Relaxed structures from a DFT study of interstitial H in amorphous Ga2O3

They can include metastable forms and reference structures, such as a clean host or a free molecule. Learned potentials proposed many of the starting structures, and made any amorphous part.

A periodic cell (Ga72HO108, charge +1), relaxed in r2SCAN:
181
Lattice="12.7443 0 0 0 12.7443 0 0 0 12.7443" pbc="T T T"
O 3.402 11.163 0.225
Ga 7.817 12.089 0.33
O 4.181 3.796 0.498
O 0.862 12.433 0.505
O 8.892 10.54 0.646
O 9.766 7.718 0.671
Ga 1.65 10.749 0.663
O 6.166 11.316 0.73
O 10.84 4.046 0.784
Ga 7.998 7.096 0.754
Ga 11.729 12.364 0.753
O 1.598 5.313 0.872
O 7.763 5.321 0.91
O 5.185 6.327 0.878
O 0.932 2.637 1.027
Ga 5.919 4.517 1.04
Ga 8.7 3.698 1.108
Ga 5.934 9.522 1.135
Ga 2.03 1.157 1.24
O 12.67 7.535 1.314
O 6.902 2.952 1.413
O 8.308 0.554 1.604
O 11.159 1.126 1.645
Ga 11.972 2.844 1.609
Ga 2.678 3.973 1.63
O 11.495 10.732 1.608
Ga 4.473 11.829 1.654
O 7.063 8.296 1.85
Ga 10.962 7.314 1.973
O 3.08 7.678 2.014
Ga 1.488 6.702 2.144
O 1.471 9.919 2.298
O 5.272 0.556 2.364
Ga 9.681 10.419 2.352
Ga 6.895 1.474 2.487
O 2.923 2.405 2.496
O 4.665 10.137 2.454
O 2.741 12.627 2.569
O 9.312 3.115 2.722
Ga 4.529 6.486 2.676
O 5.614 4.946 2.946
Ga 3.112 9.266 2.949
Ga 9.601 1.159 3.013
O 2.962 5.308 3.013
O 10.692 8.864 3.068
Ga 12.507 10.094 3.123
O 10.42 6.162 3.192
O 12.09 3.738 3.25
Ga 4.111 1.472 3.478
O 8.098 10.124 3.528
Ga 10.348 4.397 3.564
O 10.002 11.92 3.586
Ga 6.995 8.597 3.82
O 0.093 11.801 3.751
O 0.855 6.586 3.909
O 5.3 7.742 3.878
O 7.908 1.112 4.006
O 5.662 2.246 4.238
Ga 1.725 12.649 4.229
O 8.261 7.314 4.319
O 10.781 1.653 4.408
Ga 5.619 4.056 4.526
Ga 9.952 8.036 4.641
Ga 11.619 0.075 4.699
Ga 12.707 2.771 4.691
O 2.989 9.056 4.709
Ga 2.177 5.414 4.765
O 12.661 9.314 4.857
Ga 8.939 11.133 4.929
O 3.111 1.246 5.016
O 1.647 3.638 5.049
O 0.504 1.075 5.095
O 9.375 4.503 5.162
Ga 0.056 7.348 5.404
O 2.575 11.548 5.417
Ga 6.807 0.963 5.457
Ga 8.14 5.867 5.531
O 9.917 9.683 5.539
O 3.307 6.647 5.637
Ga 4.487 8.171 5.59
O 6.377 9.337 5.725
O 4.211 4.176 5.772
O 6.617 4.949 5.769
O 11.01 7.022 5.81
O 5.371 12.42 5.779
O 11.896 3.616 6.125
Ga 1.938 9.887 6.064
O 7.869 12.072 6.054
Ga 2.977 2.834 6.168
O 10.926 11.977 6.245
Ga 11.613 10.15 6.329
Ga 3.662 0.018 6.438
O 1.009 5.819 6.462
Ga 6.404 11.036 6.507
Ga 10.124 3.565 6.583
O 5.589 7.193 6.841
O 1.012 8.237 6.795
O 6.943 2.042 6.94
O 8.472 7.074 6.921
Ga 5.102 5.377 7.044
O 3.422 9.168 7.146
O 0.515 10.789 7.097
O 3.978 1.69 7.339
O 9.766 1.947 7.327
Ga 0.444 4.279 7.253
Ga 2.427 6.966 7.274
Ga 7.069 8.252 7.311
Ga 10.675 0.321 7.728
O 1.988 3.345 7.724
Ga 10.215 6.853 7.672
O 11.182 8.917 7.71
O 9.689 4.898 7.822
O 8.153 9.895 7.913
O 2.841 11.959 8.007
O 3.587 5.758 8.145
Ga 5.443 2.299 8.245
O 5.635 10.787 8.179
O 12.408 0.717 8.314
Ga 8.119 1.469 8.292
O 5.721 4.155 8.412
Ga 0.045 8.135 8.45
Ga 3.834 10.412 8.448
Ga 0.964 12.03 8.378
O 11.894 6.496 8.537
O 9.189 0.041 8.827
O 12.296 3.827 8.807
Ga 9.793 9.575 8.852
O 6.373 0.905 9.088
O 1.871 7.375 9.086
O 6.625 8.305 9.216
O 9.544 7.732 9.33
O 10.927 11.06 9.335
Ga 8.898 4.42 9.404
Ga 2.61 3.185 9.467
Ga 7.001 10.124 9.451
Ga 12.566 2.157 9.56
O 8.144 2.766 9.656
O 0.419 9.351 9.748
O 7.575 5.593 9.881
Ga 3.172 6.199 9.904
O 4.252 2.643 10.05
Ga 11.881 5.338 9.997
O 1.548 1.789 10.069
Ga 7.913 7.352 10.121
O 3.493 9.641 10.095
Ga 5.941 4.755 10.165
O 0.998 11.879 10.272
Ga 5.669 0.042 10.5
O 2.268 4.697 10.521
O 8.774 10.216 10.508
Ga 9.579 12 10.496
O 3.908 12.229 10.523
O 10.194 4.859 10.61
Ga 1.973 8.701 10.561
O 4.895 6.183 10.676
Ga 12.201 10.717 10.695
O 11.171 1.867 10.757
O 6.132 11.006 10.817
Ga 2.326 0.332 10.974
H 11.225 0.983 11.208
O 12.533 4.024 11.315
O 0.005 6.633 11.277
Ga 7.53 2.164 11.41
O 8.266 0.167 11.468
O 2.726 7.257 11.539
Ga 4.404 10.522 11.471
O 6.232 3.701 11.631
O 11.185 9.282 11.652
O 11.162 12.112 11.71
Ga 10.727 3.485 11.777
O 7.874 7.997 11.844
O 5.948 1.196 11.924
Ga 4.56 2.506 11.943
Ga 1.071 5.186 11.895
Ga 9.372 9.212 12.124
Ga 4.45 7.195 12.212
O 1.09 9.5 12.16
O 8.986 2.856 12.253
Ga 12.482 8.153 12.298
O 3.064 1.287 12.421
O 5.001 8.945 12.398

A periodic cell (Ga72HO108, charge +1), relaxed in HSE06:
181
Lattice="12.7443 0 0 0 12.7443 0 0 0 12.7443" pbc="T T T"
O 3.397 11.167 0.221
Ga 7.813 12.089 0.326
O 4.266 3.794 0.511
O 0.839 12.373 0.506
O 9.772 7.732 0.694
O 8.888 10.539 0.654
Ga 1.651 10.722 0.664
O 6.164 11.313 0.739
O 10.791 3.997 0.779
Ga 8.017 7.103 0.75
Ga 11.714 12.334 0.756
O 0.73 2.471 0.872
O 1.632 5.272 0.911
O 7.776 5.326 0.884
O 5.169 6.335 0.888
Ga 8.71 3.681 1.079
Ga 5.966 4.553 1.082
Ga 1.954 1.177 1.189
Ga 5.927 9.528 1.152
O 12.666 7.508 1.322
O 6.905 2.972 1.403
O 8.24 0.556 1.608
Ga 11.879 2.752 1.612
O 11.482 10.706 1.628
Ga 4.472 11.843 1.626
O 11.064 1.046 1.67
Ga 2.849 4.076 1.669
O 7.048 8.281 1.845
Ga 10.957 7.302 1.993
O 3.07 7.693 2.044
Ga 1.485 6.713 2.147
O 5.191 0.618 2.294
O 1.471 9.935 2.32
O 4.643 10.16 2.444
Ga 9.675 10.399 2.36
Ga 6.829 1.493 2.467
O 2.794 2.468 2.452
O 2.699 12.703 2.573
O 9.278 3.099 2.708
Ga 4.561 6.535 2.69
Ga 9.523 1.131 3.021
O 5.652 4.989 2.962
Ga 3.107 9.282 2.973
O 3.04 5.35 3.054
O 10.681 8.844 3.088
Ga 12.5 10.096 3.136
O 12.058 3.681 3.231
O 10.422 6.118 3.172
Ga 4.006 1.505 3.416
Ga 10.327 4.36 3.548
O 8.09 10.087 3.536
O 9.953 11.895 3.584
Ga 7.011 8.569 3.819
O 0.05 11.792 3.783
O 0.883 6.588 3.921
O 5.308 7.774 3.895
O 7.816 1.103 3.987
O 5.58 2.268 4.183
Ga 1.68 12.658 4.21
O 8.279 7.305 4.337
O 10.659 1.633 4.427
Ga 5.627 4.063 4.526
Ga 11.574 0.11 4.676
Ga 0.038 2.839 4.675
Ga 9.956 8.053 4.672
O 3.02 9.098 4.735
Ga 2.214 5.457 4.788
O 12.649 9.302 4.86
Ga 8.914 11.11 4.928
O 0.464 1.117 5.005
O 3.085 1.282 5.009
O 1.69 3.683 5.044
O 9.389 4.492 5.161
Ga 0.072 7.365 5.41
O 2.534 11.586 5.414
Ga 6.763 0.94 5.452
Ga 8.16 5.852 5.541
Ga 4.507 8.204 5.626
O 9.919 9.695 5.556
O 3.312 6.693 5.666
O 4.219 4.216 5.77
O 6.633 4.941 5.769
O 11.027 7.029 5.813
O 6.368 9.331 5.76
O 5.348 12.403 5.781
O 7.843 12.054 6.04
O 11.931 3.606 6.125
Ga 1.967 9.911 6.096
Ga 3.01 2.859 6.169
O 10.957 11.986 6.245
Ga 11.629 10.165 6.327
Ga 3.642 0.04 6.412
O 1.02 5.827 6.478
Ga 6.387 11.031 6.522
Ga 10.153 3.55 6.56
O 1.034 8.245 6.803
O 6.931 2.007 6.934
O 8.49 7.067 6.923
O 5.604 7.187 6.852
Ga 5.113 5.382 7.054
O 0.531 10.781 7.119
O 3.447 9.22 7.164
O 3.999 1.7 7.316
O 9.779 1.951 7.325
Ga 0.461 4.284 7.262
Ga 2.427 6.961 7.298
Ga 7.086 8.244 7.321
Ga 10.684 0.329 7.716
O 2.01 3.356 7.721
Ga 10.236 6.841 7.672
O 11.199 8.928 7.705
O 9.725 4.891 7.805
O 8.157 9.885 7.923
O 2.841 11.983 7.997
O 3.598 5.765 8.164
O 5.649 10.808 8.206
O 12.412 0.718 8.314
Ga 8.131 1.467 8.273
Ga 5.446 2.293 8.257
O 5.72 4.149 8.407
Ga 0.968 12.04 8.383
Ga 0.053 8.152 8.45
Ga 3.845 10.456 8.473
O 11.908 6.511 8.559
O 9.206 0.046 8.819
O 12.33 3.834 8.817
Ga 9.8 9.572 8.842
O 6.391 0.926 9.115
O 1.882 7.377 9.098
O 6.649 8.298 9.223
O 9.563 7.733 9.317
O 10.924 11.047 9.338
Ga 8.924 4.417 9.381
Ga 2.609 3.185 9.472
Ga 7.013 10.115 9.463
Ga 12.568 2.156 9.561
O 8.17 2.768 9.622
O 0.417 9.333 9.781
O 7.602 5.594 9.854
Ga 3.176 6.188 9.924
O 1.55 1.783 10.048
O 4.242 2.619 10.04
Ga 11.9 5.344 10.012
Ga 5.971 4.763 10.146
Ga 7.944 7.348 10.117
O 3.49 9.658 10.103
O 1.003 11.877 10.271
Ga 5.675 0.032 10.499
O 2.28 4.684 10.549
O 8.782 10.209 10.51
Ga 9.581 11.995 10.489
O 3.915 12.227 10.519
O 10.209 4.851 10.596
Ga 1.987 8.694 10.569
O 4.913 6.168 10.679
Ga 12.195 10.717 10.69
O 11.178 1.858 10.75
O 6.132 11 10.82
Ga 2.338 0.339 10.961
H 11.237 0.983 11.205
O 12.523 4.02 11.315
O 0.031 6.601 11.315
Ga 7.529 2.154 11.365
O 8.268 0.151 11.462
O 2.764 7.258 11.533
Ga 4.409 10.519 11.479
O 6.243 3.664 11.565
O 11.202 9.277 11.673
O 11.158 12.099 11.705
Ga 10.722 3.472 11.764
O 7.912 7.985 11.837
O 5.956 1.182 11.919
Ga 4.59 2.502 11.93
Ga 1.071 5.13 11.935
Ga 9.387 9.22 12.131
O 8.973 2.844 12.218
Ga 4.483 7.199 12.198
O 1.125 9.446 12.185
Ga 12.495 8.136 12.304
O 3.057 1.3 12.41
O 5.014 8.948 12.407

A periodic cell (Ga72HO108, net moment 1 μB), relaxed in r2SCAN:
181
Lattice="12.7443 0 0 0 12.7443 0 0 0 12.7443" pbc="T T T"
O 3.437 11.143 0.235
Ga 7.902 12.07 0.239
O 4.182 3.793 0.478
O 8.916 10.509 0.635
O 0.939 12.403 0.574
O 10.845 3.946 0.681
O 9.775 7.706 0.666
Ga 1.684 10.698 0.664
O 6.237 11.31 0.725
O 1.588 5.273 0.847
Ga 8.02 7.074 0.763
Ga 11.804 12.365 0.794
O 7.76 5.301 0.926
O 5.186 6.315 0.877
Ga 5.915 4.5 1.047
O 0.992 2.635 1.095
Ga 8.707 3.685 1.077
Ga 5.996 9.514 1.102
Ga 2.093 1.132 1.26
O 12.68 7.5 1.301
O 6.899 2.936 1.405
O 8.359 0.528 1.558
Ga 11.982 2.82 1.573
Ga 2.685 3.951 1.629
O 11.537 10.715 1.64
Ga 4.538 11.798 1.646
O 11.209 1.094 1.723
O 7.075 8.275 1.859
Ga 10.967 7.318 1.97
O 3.087 7.665 2.011
Ga 1.495 6.674 2.129
O 1.51 9.904 2.315
Ga 9.71 10.41 2.336
O 5.319 0.522 2.372
Ga 6.939 1.424 2.42
O 4.716 10.108 2.441
O 3.01 2.391 2.485
O 2.812 12.624 2.607
O 9.322 3.105 2.692
Ga 4.534 6.48 2.672
O 5.594 4.924 2.949
Ga 9.619 1.153 3.005
O 2.942 5.309 2.999
Ga 3.155 9.249 2.954
O 10.695 8.85 3.077
Ga 12.546 10.095 3.135
O 12.086 3.737 3.21
O 10.423 6.143 3.165
Ga 4.146 1.424 3.488
Ga 10.344 4.388 3.544
O 8.113 10.126 3.521
O 10.021 11.921 3.572
O 0.13 11.809 3.744
Ga 6.991 8.611 3.816
O 0.86 6.602 3.908
O 5.302 7.733 3.882
O 7.912 1.097 3.967
Ga 1.75 12.656 4.241
O 5.662 2.227 4.275
O 8.265 7.325 4.301
O 10.783 1.663 4.413
Ga 5.621 4.038 4.534
Ga 11.638 0.085 4.664
Ga 12.702 2.785 4.662
Ga 9.942 8.065 4.651
O 3.011 9.071 4.718
Ga 2.177 5.427 4.769
O 12.674 9.331 4.868
Ga 8.946 11.15 4.911
O 3.122 1.239 5.021
O 1.65 3.644 5.029
O 0.513 1.097 5.067
O 9.361 4.525 5.134
Ga 6.804 0.964 5.431
Ga 0.055 7.357 5.407
O 2.583 11.549 5.431
Ga 8.129 5.888 5.519
O 9.924 9.71 5.539
O 3.305 6.658 5.648
Ga 4.496 8.181 5.6
O 6.369 9.352 5.729
O 4.203 4.186 5.765
O 6.609 4.963 5.761
O 11.006 7.065 5.822
O 5.389 12.405 5.805
O 7.888 12.099 6.037
Ga 2.98 2.83 6.15
O 11.897 3.665 6.08
Ga 1.934 9.894 6.075
O 10.944 12.002 6.214
Ga 11.609 10.177 6.348
Ga 3.678 0.011 6.455
O 1.011 5.829 6.457
Ga 10.131 3.627 6.563
Ga 6.458 11.041 6.564
O 5.587 7.202 6.846
O 0.997 8.246 6.809
O 6.94 2.05 6.914
O 8.46 7.106 6.895
Ga 5.081 5.392 7.042
O 0.518 10.802 7.107
Ga 0.453 4.275 7.23
O 3.408 9.163 7.165
O 3.982 1.695 7.334
O 9.762 1.999 7.253
Ga 2.421 6.985 7.291
Ga 7.064 8.276 7.326
Ga 10.702 0.401 7.654
O 1.996 3.347 7.698
Ga 10.187 6.91 7.69
O 9.678 4.938 7.808
O 11.159 8.995 7.76
O 8.125 9.941 7.893
O 2.832 11.965 8.014
Ga 8.137 1.491 8.245
Ga 5.45 2.308 8.23
O 3.573 5.769 8.158
O 5.632 10.808 8.212
O 12.427 0.757 8.274
O 5.707 4.164 8.401
Ga 0.94 12.05 8.398
O 11.87 6.523 8.539
Ga 0.016 8.157 8.458
Ga 3.835 10.424 8.453
O 9.24 0.102 8.783
O 12.3 3.837 8.774
Ga 9.776 9.7 8.929
O 6.381 0.917 9.075
O 1.846 7.362 9.102
O 6.608 8.317 9.213
O 9.527 7.758 9.302
Ga 2.583 3.143 9.444
Ga 8.891 4.439 9.388
O 10.949 11.18 9.405
Ga 7.045 10.132 9.501
Ga 12.482 2.159 9.632
O 8.114 2.791 9.607
O 0.419 9.342 9.77
O 7.574 5.616 9.872
Ga 3.132 6.171 9.929
O 1.508 1.765 10.046
O 4.228 2.607 10.026
Ga 11.856 5.302 9.959
Ga 5.949 4.769 10.149
Ga 7.915 7.386 10.121
O 3.504 9.637 10.095
O 0.999 11.861 10.287
Ga 5.633 0.042 10.453
O 10.926 1.739 10.547
O 2.239 4.649 10.522
O 8.726 10.081 10.493
O 3.886 12.22 10.517
Ga 10.013 12.682 10.537
O 10.198 4.805 10.603
Ga 1.986 8.702 10.558
O 4.872 6.16 10.677
Ga 12.178 10.684 10.737
O 6.133 11.035 10.834
Ga 2.303 0.329 10.967
O 12.514 3.808 11.247
O 12.714 6.481 11.302
O 8.366 0.231 11.422
Ga 7.501 2.138 11.35
O 2.734 7.263 11.537
Ga 4.418 10.517 11.466
O 6.214 3.68 11.592
O 11.194 9.182 11.619
Ga 10.671 3.305 11.679
O 11.229 11.973 11.837
O 5.94 1.171 11.896
Ga 4.56 2.503 11.916
Ga 1.001 5.003 11.9
O 7.849 7.95 11.868
Ga 9.368 9.209 12.072
O 8.919 2.854 12.218
Ga 4.459 7.189 12.206
O 1.097 9.45 12.176
H 12.434 1.58 12.253
Ga 12.491 8.066 12.269
O 3.062 1.289 12.404
O 5.025 8.937 12.388

A periodic cell (Ga72HO108, net moment 1 μB), relaxed in HSE06:
181
Lattice="12.7443 0 0 0 12.7443 0 0 0 12.7443" pbc="T T T"
O 3.446 11.145 0.239
Ga 7.911 12.065 0.239
O 4.192 3.795 0.469
O 8.924 10.506 0.639
O 0.941 12.39 0.59
O 10.837 3.908 0.679
O 9.768 7.702 0.673
Ga 1.694 10.695 0.665
O 6.247 11.298 0.727
O 1.594 5.269 0.842
Ga 8.022 7.062 0.76
Ga 11.81 12.349 0.802
O 7.742 5.293 0.926
O 5.162 6.313 0.884
O 0.987 2.623 1.12
Ga 8.684 3.67 1.065
Ga 5.902 4.505 1.078
Ga 5.991 9.505 1.1
Ga 2.098 1.132 1.255
O 12.669 7.486 1.304
O 6.88 2.937 1.412
O 8.345 0.53 1.554
Ga 11.974 2.796 1.578
Ga 2.696 3.954 1.623
Ga 4.553 11.79 1.643
O 11.202 1.077 1.715
O 11.539 10.707 1.658
O 7.069 8.262 1.849
Ga 10.957 7.311 1.977
O 3.068 7.664 2.041
Ga 1.486 6.665 2.13
O 1.517 9.912 2.321
Ga 9.712 10.395 2.339
O 5.313 0.511 2.384
Ga 6.926 1.419 2.414
O 4.709 10.101 2.429
O 3.032 2.395 2.463
O 2.805 12.641 2.618
O 9.302 3.095 2.678
Ga 4.517 6.484 2.676
Ga 9.6 1.144 3
O 5.576 4.93 2.96
O 2.93 5.31 2.997
Ga 3.152 9.252 2.966
O 10.404 6.111 3.131
O 10.679 8.836 3.08
Ga 12.556 10.103 3.143
O 12.067 3.717 3.211
Ga 4.136 1.422 3.489
Ga 10.328 4.369 3.528
O 8.109 10.1 3.521
O 10.001 11.908 3.564
Ga 6.993 8.588 3.804
O 0.122 11.808 3.759
O 0.852 6.604 3.912
O 5.299 7.735 3.88
O 7.887 1.086 3.959
Ga 1.741 12.663 4.238
O 5.647 2.229 4.28
O 8.271 7.325 4.314
O 10.749 1.651 4.402
Ga 5.624 4.037 4.54
Ga 11.628 0.098 4.652
Ga 12.726 2.812 4.661
Ga 9.934 8.091 4.668
O 3.034 9.104 4.732
Ga 2.17 5.446 4.768
O 12.655 9.328 4.865
Ga 8.927 11.142 4.896
O 0.502 1.116 5.022
O 3.115 1.255 5.027
O 1.661 3.664 5.036
O 9.372 4.523 5.133
Ga 6.791 0.955 5.428
Ga 0.052 7.373 5.407
O 2.564 11.571 5.442
Ga 8.14 5.882 5.52
O 9.925 9.73 5.544
O 3.288 6.679 5.642
Ga 4.501 8.184 5.603
O 6.361 9.344 5.742
O 4.211 4.201 5.769
O 6.621 4.958 5.757
O 11.005 7.08 5.819
O 5.378 12.402 5.808
O 7.869 12.08 6.021
O 11.912 3.65 6.092
Ga 1.955 9.909 6.099
Ga 2.995 2.845 6.154
O 10.972 12.016 6.215
Ga 11.616 10.189 6.349
Ga 3.672 0.024 6.453
O 1.006 5.836 6.464
Ga 10.144 3.631 6.557
Ga 6.441 11.034 6.561
O 5.589 7.193 6.836
O 0.999 8.253 6.806
O 6.936 2.021 6.921
O 8.463 7.102 6.893
Ga 5.088 5.391 7.046
O 0.526 10.796 7.122
O 9.766 2.008 7.243
Ga 0.464 4.277 7.234
O 3.412 9.181 7.176
O 3.993 1.702 7.328
Ga 2.414 6.985 7.289
Ga 7.066 8.271 7.322
Ga 10.708 0.418 7.641
O 2.008 3.354 7.698
Ga 10.192 6.908 7.687
O 9.692 4.94 7.803
O 11.163 9.011 7.76
O 8.122 9.935 7.9
O 2.833 11.972 8.012
Ga 8.148 1.497 8.242
Ga 5.452 2.304 8.239
O 3.579 5.785 8.153
O 5.634 10.813 8.215
O 12.426 0.756 8.282
O 5.7 4.161 8.401
Ga 0.942 12.055 8.401
O 11.87 6.537 8.549
Ga 0.015 8.169 8.455
Ga 3.838 10.438 8.462
O 9.262 0.122 8.782
O 12.321 3.846 8.782
Ga 9.768 9.697 8.928
O 6.393 0.941 9.107
O 1.853 7.373 9.097
O 6.614 8.309 9.205
O 9.529 7.758 9.289
Ga 2.578 3.147 9.448
Ga 8.9 4.446 9.38
O 10.928 11.172 9.428
Ga 7.041 10.121 9.5
Ga 12.48 2.165 9.635
O 8.132 2.799 9.592
O 0.409 9.329 9.792
O 7.583 5.62 9.859
Ga 3.136 6.176 9.921
O 1.504 1.77 10.041
O 4.215 2.596 10.023
Ga 11.861 5.308 9.963
Ga 5.961 4.775 10.141
Ga 7.924 7.389 10.113
O 3.493 9.653 10.1
O 1.001 11.863 10.283
Ga 5.632 0.04 10.458
O 2.241 4.657 10.515
O 8.712 10.047 10.495
O 3.887 12.222 10.519
Ga 10.026 12.692 10.54
O 10.937 1.743 10.558
O 10.206 4.802 10.594
Ga 1.988 8.701 10.558
O 4.875 6.152 10.674
Ga 12.168 10.682 10.739
O 6.125 11.031 10.825
Ga 2.307 0.336 10.954
Ga 7.496 2.136 11.324
O 12.514 3.822 11.252
O 12.721 6.487 11.305
O 8.378 0.223 11.425
O 2.75 7.265 11.523
Ga 4.418 10.515 11.468
O 6.213 3.659 11.554
O 11.197 9.184 11.642
Ga 10.665 3.305 11.675
O 11.245 11.98 11.84
O 5.942 1.168 11.895
Ga 4.569 2.504 11.907
Ga 1.005 5.01 11.895
O 7.862 7.926 11.863
Ga 9.368 9.2 12.077
H 12.556 1.601 12.243
O 8.902 2.862 12.201
Ga 4.468 7.183 12.196
O 1.113 9.434 12.189
Ga 12.496 8.068 12.276
O 3.054 1.292 12.396
O 5.026 8.932 12.386

A periodic cell (Ga72HO108, charge -1), relaxed in r2SCAN:
181
Lattice="12.7443 0 0 0 12.7443 0 0 0 12.7443" pbc="T T T"
O 3.436 11.165 0.24
Ga 7.92 12.064 0.232
O 4.157 3.853 0.415
O 9.769 7.677 0.65
O 8.911 10.494 0.635
O 0.923 12.469 0.578
Ga 8.006 7.06 0.744
Ga 1.67 10.765 0.676
O 6.242 11.307 0.698
O 10.735 4.163 0.805
O 1.624 5.332 0.843
Ga 11.78 12.424 0.826
O 7.74 5.295 0.925
O 5.205 6.325 0.875
Ga 5.909 4.478 1.03
Ga 8.777 3.732 1.065
Ga 6.005 9.512 1.09
Ga 2.124 1.173 1.275
O 1.065 2.711 1.281
O 12.681 7.533 1.324
Ga 11.944 2.817 1.447
O 6.898 2.913 1.363
O 8.384 0.505 1.556
Ga 2.658 3.935 1.626
O 11.541 10.736 1.632
Ga 4.556 11.794 1.641
O 7.088 8.276 1.844
O 11.255 1.053 1.937
Ga 10.961 7.29 1.951
O 3.089 7.663 2.021
Ga 1.497 6.679 2.143
O 1.511 9.921 2.307
Ga 9.714 10.418 2.337
O 5.373 0.449 2.446
Ga 6.965 1.415 2.391
O 3.225 2.382 2.394
O 4.724 10.1 2.427
O 2.804 12.625 2.605
O 9.254 3.102 2.727
Ga 4.534 6.465 2.661
O 5.603 4.911 2.935
Ga 3.154 9.258 2.936
O 2.954 5.293 3
O 10.699 8.848 3.048
Ga 9.62 1.179 3.064
Ga 12.528 10.06 3.123
O 12.039 3.699 3.173
O 10.463 6.195 3.25
Ga 4.184 1.385 3.516
Ga 10.337 4.394 3.501
O 8.112 10.115 3.517
O 10.018 11.899 3.596
Ga 7.007 8.597 3.805
O 0.119 11.74 3.806
O 0.865 6.575 3.913
O 5.317 7.718 3.864
O 7.9 1.078 3.961
Ga 1.734 12.637 4.225
O 5.665 2.218 4.32
O 8.259 7.301 4.309
O 10.72 1.659 4.535
Ga 5.609 4.029 4.519
Ga 11.615 0.076 4.644
Ga 12.682 2.792 4.626
Ga 9.975 7.986 4.614
O 3.033 9.086 4.704
Ga 2.199 5.409 4.768
O 12.678 9.273 4.854
Ga 8.962 11.104 4.93
O 0.497 1.098 4.99
O 3.108 1.231 5.014
O 1.65 3.63 4.998
O 9.374 4.523 5.129
Ga 6.808 0.959 5.433
Ga 0.061 7.317 5.421
O 2.579 11.545 5.428
Ga 8.128 5.862 5.525
O 9.93 9.639 5.52
O 3.305 6.674 5.626
Ga 4.515 8.173 5.574
O 4.183 4.198 5.747
O 6.369 9.34 5.713
O 6.602 4.941 5.755
O 5.382 12.4 5.802
O 11.017 7.035 5.858
O 7.883 12.072 6.028
Ga 2.971 2.826 6.136
O 11.91 3.659 6.08
Ga 1.929 9.879 6.053
O 10.921 11.953 6.199
Ga 11.608 10.135 6.325
Ga 3.67 0.006 6.45
Ga 10.137 3.589 6.541
O 1.035 5.819 6.456
Ga 6.444 11.029 6.545
O 5.603 7.194 6.824
O 0.988 8.234 6.818
O 6.944 2.041 6.919
O 8.46 7.061 6.914
Ga 5.092 5.385 7.027
O 0.519 10.777 7.077
Ga 0.449 4.281 7.238
O 3.399 9.133 7.157
O 3.977 1.691 7.317
O 9.758 1.986 7.286
Ga 2.441 7.019 7.278
Ga 7.081 8.261 7.316
Ga 10.667 0.358 7.631
O 2.003 3.355 7.69
Ga 10.191 6.85 7.705
O 9.696 4.889 7.823
O 11.171 8.996 7.773
O 8.136 9.916 7.885
O 2.836 11.941 8.009
O 3.595 5.798 8.131
O 12.436 0.706 8.178
Ga 5.437 2.299 8.231
O 5.629 10.762 8.191
Ga 8.122 1.47 8.261
O 5.692 4.158 8.398
Ga 3.833 10.395 8.443
Ga 0.94 12.008 8.375
Ga 0.013 8.143 8.48
O 11.885 6.494 8.565
O 9.202 0.05 8.759
O 12.324 3.818 8.784
Ga 9.786 9.692 8.928
O 6.347 0.878 9.04
O 1.87 7.38 9.1
O 6.621 8.293 9.204
O 9.547 7.74 9.304
Ga 8.943 4.371 9.426
O 10.947 11.19 9.418
Ga 12.453 2.091 9.508
Ga 2.556 3.162 9.453
Ga 7.045 10.114 9.49
O 8.072 2.765 9.626
O 0.415 9.357 9.775
O 7.619 5.585 9.86
Ga 3.182 6.199 9.898
O 1.468 1.784 10.037
O 4.205 2.593 10.014
Ga 11.865 5.28 10.007
Ga 5.984 4.769 10.139
Ga 7.932 7.36 10.107
O 3.493 9.638 10.097
O 0.991 11.879 10.269
O 10.887 1.749 10.374
Ga 5.631 0.048 10.458
O 2.285 4.692 10.502
O 8.719 10.056 10.483
O 3.876 12.231 10.525
Ga 10.028 12.731 10.517
O 10.225 4.733 10.647
Ga 1.972 8.7 10.569
O 4.915 6.18 10.659
Ga 12.174 10.717 10.755
O 6.12 11.029 10.809
Ga 2.29 0.355 10.951
O 12.564 3.981 11.295
O 0.014 6.613 11.281
O 8.366 0.226 11.412
Ga 7.529 2.146 11.404
O 2.754 7.26 11.534
Ga 4.407 10.528 11.463
O 6.226 3.687 11.589
O 11.188 9.23 11.646
Ga 10.805 3.237 11.789
O 11.241 12.039 11.848
O 5.935 1.184 11.892
Ga 4.552 2.525 11.903
Ga 1.078 5.166 11.878
O 7.842 7.937 11.853
Ga 9.359 9.202 12.068
O 8.986 2.815 12.244
Ga 4.479 7.186 12.201
O 1.106 9.499 12.184
Ga 12.494 8.132 12.301
O 3.04 1.32 12.384
O 5.02 8.945 12.382
H 11.751 2.063 12.62
